Relaxed structures: Cmcm TiSi2(010) on P6422 TaSi2(10-11)

3 cells of TiSi2(010) on 1 of TaSi2(10-11), with [10-1] along [1-210]; the film is strained by +3.1% and −4.9% in the plane and +0.6% along its normal. The learned potential PET-MAD placed the film on the substrate, for up to three pairs of terminations. DFT then relaxed up to 6 Å on each side of the interface, with the rest of the substrate held and the rest of the film rigid, and the same atoms of each slab alone.

The strained slab of Cmcm TiSi2(010) alone (24 Si and 12 Ti atoms), relaxed in r2SCAN+rVV10:
36
Lattice="4.7672 0 0 -2.3836 7.7447 0 0 0 25.6" pbc="T T F"
Si 0.449 2.572 6.939
Si 2.833 5.154 6.939
Si 0.449 7.736 6.939
Ti 2.833 2.573 7.441
Ti 0.449 5.154 7.442
Ti -1.934 7.736 7.442
Si 1.641 1.283 9.409
Si 4.025 1.282 9.411
Si -0.743 3.864 9.409
Si 1.641 3.864 9.411
Si -0.742 6.445 9.411
Si 1.641 6.446 9.409
Ti 0.449 2.573 11.416
Ti 2.833 5.155 11.416
Ti 0.449 7.737 11.416
Si 2.833 2.573 12.011
Si 0.449 5.155 12.011
Si -1.935 7.736 12.011
Si 4.027 1.282 13.598
Si 1.643 3.864 13.598
Si -0.74 6.446 13.598
Ti 1.643 1.281 14.178
Ti -0.74 3.862 14.178
Ti 1.643 6.444 14.178
Si 0.453 2.573 16.179
Si 2.837 2.577 16.189
Si 0.453 5.159 16.189
Si 2.837 5.154 16.179
Si -1.931 7.74 16.189
Si 0.453 7.736 16.179
Ti 4.021 1.28 18.151
Ti 1.638 3.861 18.151
Ti -0.746 6.443 18.151
Si 1.638 1.279 18.781
Si -0.746 3.861 18.781
Si 1.638 6.442 18.781

The interface (48 Si, 12 Ta and 12 Ti atoms), relaxed in r2SCAN+rVV10:
72
Lattice="4.7672 0 0 -2.3836 7.7447 0 0 0 40.32" pbc="T T F"
Si 1.168 1.004 7.067
Si 1.222 3.471 7.08
Si 2.37 6.359 7.644
Si 3.621 1.493 8.093
Ta -1.18 4.091 8.177
Ta -0.03 7.064 8.746
Si 1.221 4.837 9.321
Ta 1.18 2.248 9.426
Si 2.349 7.736 9.813
Si 3.513 2.984 10.501
Si -1.269 5.537 10.452
Si 2.393 0.772 11.117
Si 1.247 3.705 11.637
Ta 1.185 6.3 11.658
Ta 0 1.495 12.221
Ta -1.192 4.444 12.803
Si -1.134 7.043 12.831
Si 2.384 2.193 13.329
Si 1.134 7.741 13.94
Si 1.134 5.195 13.996
Si 0 2.998 14.606
Ta 1.192 0.746 15.134
Si -1.139 5.891 15.101
Ta 2.378 3.688 15.699
Si 3.632 1.499 16.34
Ta 1.191 6.641 16.311
Si -0.018 4.381 16.798
Si 1.116 2.166 17.408
Si -1.237 7.404 17.476
Si 2.425 5.202 18.062
Si 3.693 0.405 18.747
Ta 3.55 2.964 18.659
Ta 0.028 5.895 19.118
Si 1.149 3.627 19.485
Ta 1.357 1.063 19.781
Si 2.357 6.559 20.214
Si -0.581 4.112 21.139
Ti 4.036 1.421 21.658
Ti 1.814 4.058 21.835
Ti -0.6 6.639 21.95
Si 1.685 1.474 22.39
Si 1.778 6.619 22.588
Si 0.335 2.906 23.647
Si 3.118 5.179 23.817
Si 2.909 0.223 23.994
Ti 0.536 0.214 24.589
Ti 2.818 2.73 24.601
Ti 0.65 5.373 24.633
Si 1.712 1.482 26.599
Si 4.1 1.495 26.569
Si -0.653 4.06 26.567
Si 1.728 4.055 26.592
Si -0.639 6.637 26.573
Si 1.749 6.651 26.605
Ti 2.923 0.19 28.591
Ti 0.539 2.772 28.591
Ti 2.922 5.353 28.591
Si 0.539 0.19 29.217
Si 2.922 2.771 29.217
Si 0.539 5.353 29.217
Si 4.113 1.482 30.827
Si 1.73 4.064 30.827
Si -0.654 6.646 30.827
Ti 1.732 1.479 31.356
Ti -0.652 4.061 31.356
Ti 1.731 6.642 31.356
Si 0.543 0.184 33.39
Si 2.924 0.192 33.379
Si 0.541 2.773 33.379
Si 2.927 2.765 33.39
Si 0.543 5.347 33.39
Si 2.924 5.355 33.379

The strained slab of Cmcm TiSi2(010) alone (24 Si and 12 Ti atoms), relaxed in r2SCAN+rVV10:
36
Lattice="4.7672 0 0 -2.3836 7.7447 0 0 0 25.6" pbc="T T F"
Si -0.673 4.059 6.403
Ti 4.032 1.552 6.968
Ti 1.711 4.06 6.994
Ti -0.612 6.568 6.969
Si 1.657 1.48 7.443
Si 1.762 6.639 7.444
Si 0.338 2.913 8.841
Si 3.081 5.208 8.842
Si 2.901 0.188 9.001
Ti 0.517 0.188 9.671
Ti 2.789 2.727 9.719
Ti 0.63 5.393 9.719
Si 1.693 1.475 11.688
Si 4.079 1.486 11.663
Si -0.674 4.06 11.66
Si 1.709 4.06 11.687
Si -0.66 6.634 11.663
Si 1.726 6.645 11.689
Ti 2.901 0.188 13.687
Ti 0.518 2.769 13.687
Ti 2.901 5.351 13.687
Si 0.518 0.187 14.314
Si 2.901 2.769 14.314
Si 0.518 5.351 14.314
Si 4.092 1.48 15.924
Si 1.709 4.061 15.924
Si -0.675 6.643 15.924
Ti 1.71 1.477 16.452
Ti -0.673 4.058 16.452
Ti 1.71 6.64 16.452
Si 0.522 0.181 18.486
Si 2.903 0.189 18.475
Si 0.52 2.771 18.475
Si 2.906 2.763 18.486
Si 0.522 5.344 18.486
Si 2.903 5.353 18.475

The interface (48 Si, 12 Ta and 12 Ti atoms), relaxed in r2SCAN+rVV10:
72
Lattice="4.7672 0 0 -2.3836 7.7447 0 0 0 40.32" pbc="T T F"
Si 1.196 4.405 6.914
Si 2.389 6.527 7.289
Si 3.495 1.55 7.909
Ta -1.166 4.128 7.941
Ta -0.016 7.005 8.439
Ta 1.166 2.293 9.044
Si 1.27 4.859 9.231
Si -0.005 0.018 9.484
Si 3.513 2.993 10.224
Si -1.25 5.566 10.181
Si 2.367 0.804 10.805
Si 1.247 3.687 11.375
Ta 1.2 6.331 11.357
Ta -0.002 1.5 11.934
Ta -1.192 4.444 12.505
Si -1.134 7.043 12.533
Si 2.384 2.193 13.031
Si 1.134 7.741 13.641
Si 1.134 5.195 13.698
Si 0 2.998 14.308
Ta 1.192 0.748 14.834
Si -1.134 5.893 14.806
Ta 2.38 3.688 15.399
Si 3.622 1.472 16.016
Ta 1.196 6.636 16.008
Si 0.003 4.4 16.486
Si 1.106 2.19 17.128
Si -1.258 7.391 17.201
Si 2.371 5.185 17.841
Ta 3.527 2.953 18.173
Si 3.593 0.368 18.417
Ta -0.019 5.886 18.919
Si 1.069 3.608 19.435
Ta 1.187 1.089 19.536
Si 2.478 6.488 19.932
Si 3.592 2.19 20.515
Si 1.074 5.111 21.344
Ti 1.104 7.73 21.849
Ti 1.191 2.594 22.005
Ti -1.274 5.09 21.965
Si -1.272 7.714 22.474
Si 3.564 2.609 22.792
Si 0.157 4.049 23.931
Si 2.17 6.319 23.856
Si 2.301 1.226 24.118
Ti -0.062 1.241 24.747
Ti 2.436 3.834 24.79
Ti -0.14 6.472 24.76
Si 1.15 2.563 26.72
Si -1.242 5.147 26.744
Si 1.14 5.139 26.723
Si -1.264 7.716 26.746
Si 1.125 7.707 26.724
Si 3.536 2.545 26.756
Ti 2.329 1.264 28.742
Ti -0.055 3.846 28.742
Ti 2.329 6.428 28.742
Si -0.055 1.265 29.369
Si 2.329 3.846 29.369
Si -0.055 6.428 29.369
Si 1.136 2.554 30.979
Si -1.248 5.135 30.979
Si 1.136 7.717 30.979
Ti 3.521 2.557 31.507
Ti 1.138 5.139 31.507
Ti -1.246 7.72 31.507
Si -0.05 1.271 33.541
Si 2.33 1.263 33.53
Si -0.053 3.844 33.53
Si 2.333 3.853 33.541
Si -0.05 6.434 33.541
Si 2.33 6.426 33.53
